Relaxed crystal structures

NaCrP2Se6 (C2), relaxed in r2SCAN+rVV10:
{"group": "C2", "cell": {"a": 6.388, "b": 11.075, "c": 7.057, "beta": 106.47}, "sites": [["Na", "2a", 0, 0, 0], ["Cr", "2a", 0, 0.6663, 0], ["P", "4c", 0.0509, 0.3336, 0.1623], ["Se", "4c", 0.2086, 0.51, 0.2537], ["Se", "4c", 0.2219, 0.6798, 0.7498], ["Se", "4c", 0.2481, 0.8099, 0.251]]}

BaCr2P2 (I4/mmm), relaxed in r2SCAN+rVV10:
{"group": "I4/mmm", "cell": {"a": 3.997, "c": 12.656}, "sites": [["Ba", "2a", 0, 0, 0], ["Cr", "4d", 0, 0.5, 0.25], ["P", "4e", 0, 0, 0.3539]]}

CrPO4 (Cmcm), relaxed in r2SCAN+rVV10:
{"group": "Cmcm", "cell": {"a": 5.184, "b": 7.749, "c": 6.069}, "sites": [["Cr", "4a", 0, 0, 0], ["P", "4c", 0, 0.3507, 0.25], ["O", "8f", 0, 0.2469, 0.0403], ["O", "8g", 0.2451, 0.4716, 0.25]]}

K2CrP2 (Ibam), relaxed in r2SCAN+rVV10:
{"group": "Ibam", "cell": {"a": 6.935, "b": 12.888, "c": 5.959}, "sites": [["K", "8j", 0.1532, 0.349, 0], ["Cr", "4a", 0, 0, 0.25], ["P", "8j", 0.1735, 0.0947, 0]]}

Ba2CrP2 (Ibam), relaxed in r2SCAN+rVV10:
{"group": "Ibam", "cell": {"a": 6.855, "b": 13.175, "c": 6.24}, "sites": [["Ba", "8j", 0.1795, 0.3566, 0], ["Cr", "4a", 0, 0, 0.25], ["P", "8j", 0.1953, 0.103, 0]]}

Ba2CrMn3P4 (P42/mcm), relaxed in r2SCAN+rVV10:
{"group": "P4_2/mcm", "cell": {"a": 5.671, "c": 12.868}, "sites": [["Ba", "4i", 0.249, 0.249, 0], ["Cr", "2b", 0, 0, 0.25], ["Mn", "2d", 0.5, 0.5, 0.25], ["Mn", "4e", 0, 0.5, 0.25], ["P", "8o", 0.2506, 0.2506, 0.3549]]}

CrVO(PO4) (C2/c), relaxed in r2SCAN+rVV10:
{"group": "C2/c", "cell": {"a": 7.523, "b": 7.545, "c": 7.198, "beta": 121.91}, "sites": [["Cr", "4a", 0, 0, 0], ["V", "4d", 0.25, 0.25, 0.5], ["P", "4e", 0, 0.6288, 0.25], ["O", "4e", 0, 0.1083, 0.25], ["O", "8f", 0.3094, 0.0065, 0.1287], ["O", "8f", 0.5331, 0.2473, 0.0978]]}

CrP2 (C2/m), relaxed in r2SCAN+rVV10:
{"group": "C2/m", "cell": {"a": 8.12, "b": 2.999, "c": 7.04, "beta": 119.45}, "sites": [["Cr", "4i", 0.1578, 0, 0.2046], ["P", "4i", 0.3986, 0, 0.0968], ["P", "4i", 0.1447, 0, 0.5289]]}

CrP2 (Pnnm), no spin, relaxed in r2SCAN+rVV10:
{"group": "Pnnm", "cell": {"a": 5.212, "b": 5.857, "c": 2.719}, "sites": [["Cr", "2a", 0, 0, 0], ["P", "4g", 0.1744, 0.3788, 0]]}

CrP2 (Pnnm), relaxed in r2SCAN+rVV10:
{"group": "Pnnm", "cell": {"a": 5.097, "b": 6.025, "c": 2.925}, "sites": [["Cr", "2a", 0, 0, 0], ["P", "4g", 0.1628, 0.3808, 0]]}

CrMoO(PO4) (C2/c), relaxed in r2SCAN+rVV10:
{"group": "C2/c", "cell": {"a": 8.235, "b": 7.499, "c": 7.603, "beta": 127.23}, "sites": [["Mo", "4a", 0, 0, 0], ["Cr", "4d", 0.25, 0.25, 0.5], ["P", "4e", 0, 0.6199, 0.25], ["O", "4e", 0, 0.1231, 0.25], ["O", "8f", 0.3148, -0.008, 0.1426], ["O", "8f", 0.493, 0.232, 0.0789]]}

CrVO(PO4) (Imma), relaxed in r2SCAN+rVV10:
{"group": "Imma", "cell": {"a": 5.277, "b": 5.402, "c": 12.291}, "sites": [["Cr", "4a", 0, 0, 0], ["V", "4d", 0.25, 0.25, 0.75], ["P", "4e", 0, 0.25, 0.3751], ["O", "4e", 0, 0.25, 0.8809], ["O", "8i", 0.2556, 0.25, 0.0548], ["O", "8h", 0, 0.0135, 0.309]]}

CrPSe3 (C2/m), relaxed in r2SCAN+rVV10:
{"group": "C2/m", "cell": {"a": 6.284, "b": 10.897, "c": 6.812, "beta": 107.52}, "sites": [["Cr", "4g", 0, 0.333, 0], ["P", "4i", 0.0569, 0, 0.172], ["Se", "4i", 0.7257, 0, 0.2423], ["Se", "8j", 0.2562, 0.1767, 0.2419]]}
